Relaxed surfaces of Bi14Te5Se2O26 (Fmm2)

Miller indices refer to the conventional cell with roughly a = 35.2 Å, b = 16.5 Å, c = 5.5 Å. A slab's termination, or an adsorbate's site, needn't be the most stable one. Unless it was free, the lattice is the bulk crystal's, which may come from another functional.

A (100) slab (14 Bi, 26 O, 2 Se and 5 Te atoms), relaxed in r2SCAN+rVV10:
47
Lattice="5.5195 0 0 -2.7598 8.2543 0 0 0 30.5025" pbc="T T F"
O 4.115 1.665 7.353
O 1.356 6.589 7.353
Bi 0.005 0 7.934
Te 2.746 2.779 7.957
Te -0.014 5.475 7.957
O 1.667 1.565 8.887
O -1.093 6.689 8.887
O 3.616 3.532 9.417
O 0.856 4.723 9.417
O 4.934 0 9.868
Bi 2.867 0 10.9
Bi 0.004 2.724 10.891
Bi 2.764 5.53 10.891
O 4.074 1.417 12.122
O -1.289 4.138 12.095
O 1.471 4.116 12.095
O 1.314 6.837 12.122
O 1.356 1.406 12.22
O -1.404 6.848 12.22
Bi 0.071 0 13.406
Bi 2.749 2.784 13.408
Bi -0.011 5.47 13.408
Te 2.721 0 15.251
Se 0.044 2.746 15.251
Se 2.804 5.508 15.251
Bi 0.071 0 17.097
Bi 2.749 2.784 17.094
Bi -0.011 5.47 17.094
O 1.356 1.406 18.282
O -1.404 6.848 18.282
O 4.074 1.417 18.381
O -1.289 4.138 18.408
O 1.471 4.116 18.408
O 1.314 6.837 18.381
Bi 2.867 0 19.603
Bi 0.004 2.724 19.612
Bi 2.764 5.53 19.612
O 4.934 0 20.635
O 3.616 3.532 21.085
O 0.856 4.723 21.085
O 1.667 1.565 21.615
O -1.093 6.689 21.615
Te 2.746 2.779 22.545
Te -0.014 5.475 22.545
Bi 0.005 0 22.569
O 4.115 1.665 23.149
O 1.356 6.589 23.149
